Relaxed structures: amorphous Sn52Zn25Zr13W10 oxide

A learned potential made each cell by melting and quenching, and DFT then relaxed it at 0 K.

A cell of the glass, with its volume free (O64Sn18W3Zn9Zr5), relaxed in r2SCAN+rVV10:
99
Lattice="10.9818 0 0 0 10.9818 0 0 0 10.9818" pbc="T T T"
O 3.332 10.078 0.11
O 6.614 5.964 0.221
O 7.464 0.025 0.304
Zn 1.942 4.066 0.276
O 6.859 3.079 0.48
Zn 8.463 9.431 0.58
Zn 2.214 0.722 0.683
O 0.74 5.522 0.709
O 10.491 9.247 0.703
O 5.711 9.047 0.81
Sn 0.533 7.498 0.869
O 5.216 1.216 1.204
O 0.514 2.968 1.23
O 3.958 4.457 1.297
Sn 3.856 8.561 1.444
O 9.339 1.33 1.611
O 8.767 4.699 1.744
Zn 6.584 7.384 1.693
O 8.373 7.863 1.65
Sn 7.314 1.465 1.752
O 4.792 6.909 2.055
O 2.101 7.791 2.073
Sn 10.71 4.507 2.276
Zn 10.414 10.782 2.311
O 1.32 0.086 2.401
O 10.768 6.981 2.712
W 4.475 5.162 2.924
Zn 4.858 0.403 3.005
O 6.775 10.973 3.044
O 6.262 5.2 3.105
O 3.866 9.706 3.097
Sn 9.065 7.796 3.525
O 7.172 2.466 3.559
O 1.144 4.913 3.656
O 9.447 9.846 3.744
Sn 7.943 4.279 3.826
O 9.864 3.52 3.875
O 4.264 3.615 3.891
O 3.463 6.188 4.046
Sn 1.517 6.876 4.034
Sn 2.217 10.457 4.049
O 7.168 8.248 4.223
O 3.507 1.024 4.275
O 8.731 5.989 4.28
Zr 7.436 10.068 4.7
O 1.658 8.696 4.848
Zn 0.315 3.875 5.212
O 10.329 7.66 5.226
Zn 7.028 2.102 5.582
Zr 3.584 2.622 5.577
O 0.84 10.969 5.583
O 7.158 4.159 5.785
O 6.145 0.185 5.867
O 1.641 2.655 5.906
O 1.635 6.049 6.02
Zn 9.485 6.081 6.059
Sn 10.685 9.365 6.176
O 8.695 9.907 6.395
O 3.96 4.522 6.493
O 10.226 4.499 6.709
O 8.548 1.881 6.858
O 5.437 2.481 6.863
O 3.32 1.054 7.038
W 2.966 5.98 7.244
O 8.206 6.864 7.254
Zr 1.297 1.116 7.379
Sn 5.963 4.374 7.44
Sn 5.158 0.553 7.648
O 3.046 7.77 7.598
O 5.133 6.251 7.742
O 10.571 10.875 7.814
Sn 8.584 0.218 8.025
O 10.43 8.269 7.971
Zr 9.448 3.313 8.081
O 0.324 2.473 8.41
O 1.792 10.293 8.527
O 6.787 10.868 8.62
O 7.626 4.35 8.689
O 2.278 5.303 8.663
W 8.66 7.689 8.746
O 4.67 9.841 8.722
O 6.93 7.909 9.331
Sn 3.025 8.916 9.262
O 4.99 1.418 9.54
O 8.973 1.57 9.452
O 5.035 4.384 9.492
O 8.971 9.533 9.51
Sn 0.075 9.788 9.591
Sn 5.417 6.462 9.725
O 9.205 6.501 9.945
O 1.26 8.189 10.089
O 9.748 3.856 10.183
O 3.87 7.454 10.432
Zr 5.641 10.64 10.512
O 0.516 0.503 10.625
Sn 8.034 4.658 10.804
Sn 10.267 2.019 10.913
O 2.864 2.444 10.928
Sn 4.817 2.899 10.893

A cell of the glass, with its volume free (O65Sn18W4Zn9Zr4), relaxed in r2SCAN+rVV10:
100
Lattice="10.8518 0 0 0 10.8518 0 0 0 10.8518" pbc="T T T"
Sn 6.977 0.231 0.005
Sn 1.988 4.466 0.119
O 5.5 9.589 0.096
W 5.033 3.311 0.344
Sn 2.361 0.643 0.434
O 5.547 1.621 0.421
O 6.851 4.074 0.414
O 0.884 6.096 0.39
O 3.953 5.218 0.47
O 8.387 1.678 0.752
O 0.663 1.956 0.943
Sn 9.82 6.056 0.941
Zn 1.191 7.964 1.04
O 9.672 4.045 1.074
O 2.415 9.467 1.089
Sn 4.117 8.443 1.171
O 9.885 10.326 1.728
O 7.214 10.606 1.916
Zn 7.927 3.759 2
O 2.096 4.232 2.098
O 5.055 3.67 2.153
O 3.023 7.019 2.217
O 10.402 7.539 2.216
O 2.792 1.13 2.274
O 8.332 5.728 2.405
O 5.69 6.407 2.562
Sn 8.693 1.02 2.663
Sn 3.771 5.115 2.869
Zr 1.496 2.418 2.962
O 4.73 8.948 2.976
O 7.627 8.172 3.228
Sn 9.56 8.984 3.348
O 7.6 2.551 3.415
O 10.352 1.669 3.565
W 7.1 6.327 3.62
Sn 6.339 9.946 3.572
O 5.546 0.885 3.681
O 0.328 4.186 3.89
O 3.499 3.31 4.032
Zn 3.363 7.825 3.999
O 0.302 9.959 4.216
O 8.373 10.538 4.208
O 6.51 4.737 4.426
Zr 5.777 2.494 4.637
O 4.035 6.075 4.641
O 0.885 6.872 4.684
O 1.574 1.763 4.955
O 9.207 5.692 4.972
W 0.135 5.326 5.187
Sn 10.708 0.859 5.405
O 6.836 7.055 5.404
O 9.442 8.414 5.406
O 2.669 8.797 5.423
O 5.915 9.576 5.495
Sn 0.615 8.731 5.819
Zn 4.04 10.269 5.843
O 4.354 1.277 5.899
Sn 3.031 2.751 5.954
O 1.777 4.525 6.095
Zr 5.408 5.596 6.175
O 4.774 3.761 6.295
O 7.094 2.159 6.453
Zr 7.603 8.972 6.504
O 9.795 2.049 6.751
Zn 8.598 6.003 6.803
O 0.595 10.505 6.843
O 10.417 5.066 7.112
O 8.423 10.697 7.136
Zn 2.844 7.799 7.245
O 0.933 7.59 7.441
O 7.014 5.207 7.494
O 4.303 6.619 7.54
O 3.317 9.691 7.642
W 8.186 1.575 7.733
O 2.048 2.329 7.692
O 8.614 7.69 7.828
Sn 1.137 4.104 7.954
O 6.243 9.011 8.147
Zn 1.944 0.327 8.216
Zn 10.357 7.397 8.736
O 6.884 1.001 8.976
O 8.534 3.202 8.974
O 2.493 5.156 9.065
Sn 4.607 9.625 9.116
O 9.606 0.953 9.361
O 5.262 4.058 9.408
Sn 7.349 4.825 9.443
Sn 4.363 5.998 9.461
Zn 7.435 7.985 9.469
O 3.598 0.397 9.71
O 0.474 3.717 9.76
O 6.262 6.517 9.901
O 1.05 10.797 9.946
O 8.92 6.097 10.002
O 3.77 7.874 10.052
O 8.183 9.576 10.283
O 10.66 8.27 10.401
Sn 10.094 10.151 10.518
Sn 9.916 2.552 10.567
O 3.22 2.798 10.835

A cell of the glass, with its volume free (O63Sn18W3Zn8Zr5), relaxed in r2SCAN+rVV10:
97
Lattice="10.7827 0 0 0 10.7827 0 0 0 10.7827" pbc="T T T"
Sn 4.962 0.12 0.067
O 2.898 6.693 0.076
O 6.336 9.35 0.105
Sn 7.331 2.064 0.523
O 8.878 6.045 0.503
O 1.227 8.608 0.482
O 8.516 0.422 0.721
O 9.45 2.902 0.925
O 2.648 4.1 1.137
O 3.343 9.995 1.261
Sn 10.298 1.144 1.39
Sn 7.722 7.653 1.394
O 5.653 1.304 1.532
Sn 8.427 4.484 1.713
Zr 2.783 7.886 1.819
O 4.388 6.796 2.156
O 7.357 2.886 2.386
O 1.125 1.596 2.502
O 7.128 5.879 2.504
Zn 2.679 2.995 2.749
O 9.306 7.823 2.827
O 6.984 8.863 2.822
Zn 2.86 10.717 3.052
O 9.866 0.069 3.181
O 4.552 3.806 3.218
O 9.623 4.743 3.237
O 1.533 7.141 3.159
Sn 5.333 5.57 3.336
Zn 10.558 6.477 3.435
O 3.824 1.495 3.616
Zr 5.841 2.099 3.589
O 3.565 8.904 3.641
Sn 5.484 8.919 4.205
Zr 8.773 9.278 4.173
O 6.319 0.15 4.341
Zr 0.221 1.244 4.456
O 1.651 2.957 4.611
O 6.851 3.745 4.711
O 1.932 0.193 4.76
O 5.378 6.932 4.772
Zn 2.4 7.564 4.89
Sn 8.758 4.337 5.036
O 9.514 2.496 5.107
O 10.747 5.492 5.289
O 7.22 8.623 5.441
Sn 3.135 1.625 5.626
O 5.106 2.267 5.642
O 2.906 5.818 5.642
O 10.098 8.407 5.644
O 8.772 10.738 5.743
O 8.393 6.122 5.861
Sn 1.544 4.425 6.032
O 4.9 9.611 6.105
Zn 6.614 6.751 6.295
O 1.871 8.671 6.361
Sn 6.808 10.386 6.412
O 0.26 0.772 6.538
O 5.55 4.96 6.712
W 6.166 3.251 6.844
O 2.848 3.178 6.938
Sn 10.071 6.661 6.87
O 8.001 3.667 7.036
O 7.147 1.431 7.066
Zr 9.233 1.713 7.147
O 0.016 3.325 7.127
Sn 0.117 9.641 7.205
O 3.439 0.657 7.337
Zn 3.869 5.764 7.352
Sn 3.364 9.418 7.482
O 0.9 5.504 7.706
O 4.23 7.571 7.938
O 6.858 6.771 8.239
O 10.298 8.017 8.297
O 6.851 9.463 8.254
O 5.349 2.9 8.357
O 9.377 10.737 8.366
Zn 3.366 2.28 8.636
O 9.316 5.438 8.58
O 1.633 9.795 8.579
W 10.705 4.061 8.841
O 9.482 2.763 9.101
O 3.571 4.801 9.106
Sn 5.649 8.092 9.295
O 1.46 3.35 9.526
O 4.143 9.545 9.484
Sn 7.632 5.635 9.655
O 6.607 0.969 9.794
Sn 8.064 10.149 9.785
O 3.33 1.173 10.245
O 0.549 5.519 10.236
Zn 10.633 7.631 10.26
W 2.387 5.036 10.436
Sn 2.001 10.327 10.439
O 0.382 0.592 10.555
O 7.177 4.008 10.723
O 8.848 8.509 10.663
O 6.358 6.812 10.755

A cell of the glass, with its volume free (O65Sn18W4Zn9Zr4), relaxed in r2SCAN+rVV10:
100
Lattice="10.8687 0 0 0 10.8687 0 0 0 10.8687" pbc="T T T"
O 10.779 2.234 0.003
O 2.475 4.295 0.219
O 5.082 2.51 0.476
O 8.812 7.794 0.477
W 9.887 6.38 0.748
Sn 3.908 0.899 0.791
O 6.105 8.498 0.774
O 9.362 10.681 1.002
O 4.328 5.934 1.076
Sn 7.761 9.558 1.199
O 9.38 4.735 1.301
O 1.013 9.752 1.432
O 2.323 7.511 1.533
Sn 4.284 8.206 1.494
Sn 4.102 4.016 1.627
Sn 6.949 2.193 1.669
O 6.563 0.248 1.971
O 4.031 10.235 2.002
O 3.016 2.347 2.118
O 10.682 6.998 2.356
W 1.2 8.529 2.733
O 5.709 3.338 2.8
Zn 9.973 3.402 2.825
O 8.375 2.435 2.975
O 7.95 8.607 3.003
O 0.805 4.371 3.241
O 0.396 1.644 3.302
O 4.799 7.899 3.332
Zn 5.351 10.752 3.481
O 3.591 4.54 3.697
O 2.402 9.383 3.741
Sn 1.933 2.846 3.817
O 10.655 9.227 3.769
O 9.334 4.867 4.139
O 1.84 6.976 4.082
O 8.675 10.799 4.221
Sn 4.067 6.412 4.319
O 5.937 5.519 4.473
Sn 0.169 5.901 4.485
Sn 10.621 0.371 4.718
W 8.613 8.958 4.665
O 6.1 1.342 4.797
Zn 7.997 1.882 4.847
O 3.476 2.143 4.859
Zr 5.267 3.357 4.887
O 9.357 7.249 5.02
O 4.656 10.146 5.136
Sn 7.849 5.519 5.247
O 1.56 0.325 5.585
O 7.166 8.783 5.638
O 7.192 3.603 5.736
Sn 2.866 9.588 5.723
O 9.729 1.86 5.768
O 1.359 3.214 5.901
O 3.961 7.529 6.019
O 9.865 9.834 6.147
O 0.809 5.961 6.388
O 4.392 4.727 6.47
Sn 5.511 0.334 6.636
Sn 2.595 1.821 6.754
O 4.803 2.298 6.908
O 1.571 8.701 6.903
O 9.531 4.768 6.985
O 7.235 6.205 6.97
Zn 2.443 6.855 6.952
Zn 5.887 7.668 6.974
Sn 10.581 2.988 7.176
O 3.412 0.064 7.337
O 7.192 0.829 7.489
Zn 7.826 3.975 7.629
O 5.446 9.459 7.696
Sn 10.781 9.442 7.874
O 1.028 1.652 8.104
W 4.646 4.006 8.125
Zr 10.831 5.995 8.316
O 9.801 7.768 8.3
O 9.061 2.674 8.513
O 3.209 2.904 8.643
O 6.295 3.712 8.712
O 1.914 6.543 8.726
O 0.514 4.102 8.823
Zn 8.035 6.884 8.753
O 6.261 7.336 8.998
O 9.799 10.817 9.059
Zr 8.069 0.958 9.197
O 4.177 5.343 9.179
Zn 2.855 10.287 9.16
O 1.101 9.676 9.485
Sn 5.641 9.059 9.672
O 9.165 5.588 9.774
Sn 1.589 2.85 9.923
O 4.534 10.748 10.021
O 7.3 10.166 10.122
O 3.777 8.155 10.343
Zn 9.318 3.574 10.35
Sn 2.802 6.303 10.507
O 2.204 1.028 10.63
O 0.55 6.415 10.688
O 7.834 2.312 10.794
Zr 0.117 0.142 10.853

A cell of the glass, with its volume free (O66Sn19W3Zn9Zr5), relaxed in r2SCAN+rVV10:
102
Lattice="10.9677 0 0 0 10.9677 0 0 0 10.9677" pbc="T T T"
Sn 6.982 1.274 0.035
Sn 5.851 9.093 0.081
O 6.882 7.427 0.191
O 5.398 0.081 0.303
Zr 1.056 3.919 0.334
O 7.565 4.896 0.314
Sn 2.89 7.126 0.319
W 10.032 0.495 0.433
O 10.239 4.783 0.452
O 0.17 1.909 0.601
O 8.095 10.663 0.637
Sn 3.893 1.518 0.698
O 5.629 2.599 0.851
O 3.88 8.765 0.87
O 8.237 2.434 1.067
Sn 9.214 6.442 1.08
Zr 6.863 3.921 2.115
O 2.735 6.357 2.08
O 0.099 6.956 2.147
O 6.064 9.158 2.13
O 1.608 3.847 2.242
O 5.894 5.863 2.164
O 9.793 0.093 2.311
O 8.569 7.877 2.397
Zn 8.054 9.855 2.405
O 3.552 0.681 2.474
O 8.527 5.202 2.546
Zn 4.125 9.572 2.583
O 0.719 9.52 2.987
O 5.002 3.73 3.202
Sn 4.087 5.527 3.173
Sn 6.673 7.521 3.195
O 0.809 1.483 3.458
W 0.25 7.74 3.752
W 10.927 10.96 3.876
O 7.556 3.341 4.06
Sn 1.188 3.64 4.143
O 10.19 3.666 4.184
O 4.774 7.181 4.155
O 7.361 9.329 4.2
O 3.696 9.821 4.415
Sn 3.243 0.748 4.501
Sn 8.835 5.151 4.508
O 1.821 7.559 4.473
O 9.313 0.439 4.733
O 2.769 5.04 4.651
O 10.273 6.546 4.745
O 7.275 6.376 4.753
Zn 5.79 3.086 4.894
Zn 8.98 2.344 5.017
O 2.636 2.527 5.033
O 10.365 9.144 5.019
O 4.94 1.396 5.42
O 1.255 10.891 5.361
Zn 3.415 8.311 5.596
Sn 8.431 9.71 5.763
Zn 5.688 6.424 5.853
O 1.008 4.038 6.255
O 5.26 4.536 6.259
O 8.743 4.671 6.45
Sn 3.079 4.125 6.46
O 4.966 7.903 6.736
O 9.849 2.14 6.79
O 7.002 2.461 6.79
O 7.836 8.208 6.946
O 7.006 10.825 6.866
Sn 0.511 9.759 6.97
O 2.163 8.512 7.225
O 9.59 10.504 7.257
Zr 5.229 1.452 7.438
Sn 10.474 3.862 7.639
Sn 7.145 4.324 7.645
O 4.416 10.603 7.652
O 3.569 2.647 7.825
Sn 6.025 9.186 7.758
Zr 8.456 1.19 7.93
O 2.796 5.467 7.916
O 10.656 8.198 7.969
O 1.489 10.945 8.22
O 10.561 5.713 8.297
Zr 1.248 6.752 8.532
O 7.384 6.202 8.567
O 8.651 3.385 8.746
Sn 8.787 7.781 8.724
Zn 1.901 1.739 9.003
Sn 2.993 9.795 8.989
O 6.583 1.336 9.062
O 5.728 4.197 9.073
O 0.675 3.183 9.182
O 7.329 9.248 9.311
Zn 3.713 4.337 9.398
O 4.742 8.759 9.364
O 9.211 1.02 9.795
O 2.004 8.25 9.856
O 3.008 0.521 10.158
Sn 6.217 5.841 10.219
O 1.627 5.769 10.395
O 9.673 7.449 10.431
O 4.287 5.942 10.477
Zn 8.952 3.631 10.617
O 2.988 3.109 10.794
O 0.082 10.184 10.923

A cell of the glass, with its volume free (O65Sn18W4Zn9Zr4), relaxed in r2SCAN+rVV10:
100
Lattice="10.7932 0 0 0 10.7932 0 0 0 10.7932" pbc="T T T"
Sn 3.328 1.346 0.024
Zn 8.724 4.442 0.053
O 10.506 10.788 0.346
O 7.111 0.92 0.371
O 1.432 2.22 0.537
Sn 9.014 7.41 0.673
O 10.176 5.582 0.763
O 3.953 7.417 0.84
O 7.628 8.996 0.845
O 9.345 1.936 1.059
O 2.518 10.684 1.133
O 1.966 4.982 1.216
O 7.399 3.804 1.307
Zn 3.703 4.143 1.351
O 5.367 9.99 1.482
Zn 6.542 5.533 1.621
W 0.256 1.499 1.658
O 4.12 2.208 1.753
O 10.555 7.869 1.945
Sn 7.528 1.998 2.049
Sn 3.457 9.153 1.953
Sn 0.975 6.219 2.391
O 4.86 5.257 2.455
O 7.614 6.975 2.492
O 0.179 2.946 2.772
O 2.312 7.711 2.847
Zr 6.858 9.051 2.883
O 0.519 0.275 3.029
O 7.33 0.249 3.125
O 4.883 8.272 3.181
Zn 10.517 9.263 3.288
O 6.244 2.608 3.501
Sn 4.305 1.77 3.673
O 3.395 10.446 3.686
O 10.372 5.73 3.795
Sn 3.985 6.581 3.828
O 8.749 8.777 3.834
O 8.805 2.133 3.907
O 2.365 5.386 3.958
O 8.081 4.802 4.221
Sn 8.669 6.784 4.222
O 2.402 2.118 4.283
Sn 9.872 3.738 4.422
Sn 1.736 0.311 4.839
O 4.368 3.538 4.764
Sn 6.205 4.299 4.759
O 5.355 0.705 5.028
Sn 7.316 1.249 5.014
O 5.524 6.099 5.049
O 6.409 8.949 4.963
O 0.522 9.476 5.091
Sn 2.56 3.969 5.43
O 3.324 7.924 5.399
Sn 4.518 9.618 5.374
O 0.625 3.912 5.645
O 6.85 2.94 6.12
O 8.269 7.015 6.106
O 8.327 10.747 6.089
O 0.535 1.195 6.246
O 3.02 10.604 6.316
O 9.23 3.505 6.487
Sn 10.311 10.333 6.703
O 2.808 5.558 6.832
Sn 2.022 7.511 6.887
Zr 7.229 8.957 6.877
O 0.263 6.566 7.042
O 2.991 2.952 7.177
O 5.403 9.745 7.235
Zn 0.084 4.595 7.42
O 9.2 8.966 7.463
O 1.021 9.149 7.724
Zn 1.469 1.832 7.912
W 8.023 3.408 7.863
Sn 9.322 7.074 8.001
O 7.678 1.648 8.141
O 6.581 4.391 8.23
O 3.414 8.232 8.235
Zn 3.757 10.361 8.172
O 7.341 7.536 8.346
O 9.188 5.136 8.474
O 10.312 0.363 8.619
Zr 3.162 4.384 8.613
O 1.135 3.74 8.849
O 2.246 0.507 9.194
Zn 6.439 6.134 9.173
O 7.501 10.149 9.237
O 4.553 5.869 9.389
O 8.965 3.019 9.547
O 2.116 6.102 9.477
Sn 0.694 9.733 9.669
O 10.031 8.015 9.804
O 4.835 0.315 9.865
Zr 8.773 0.986 9.865
W 3.442 7.349 9.896
O 5.297 8.52 9.923
O 3.706 3.232 10.19
Zn 0.791 4.736 10.481
O 2.084 8.556 10.485
W 6.201 9.949 10.514
O 7.565 6.128 10.777
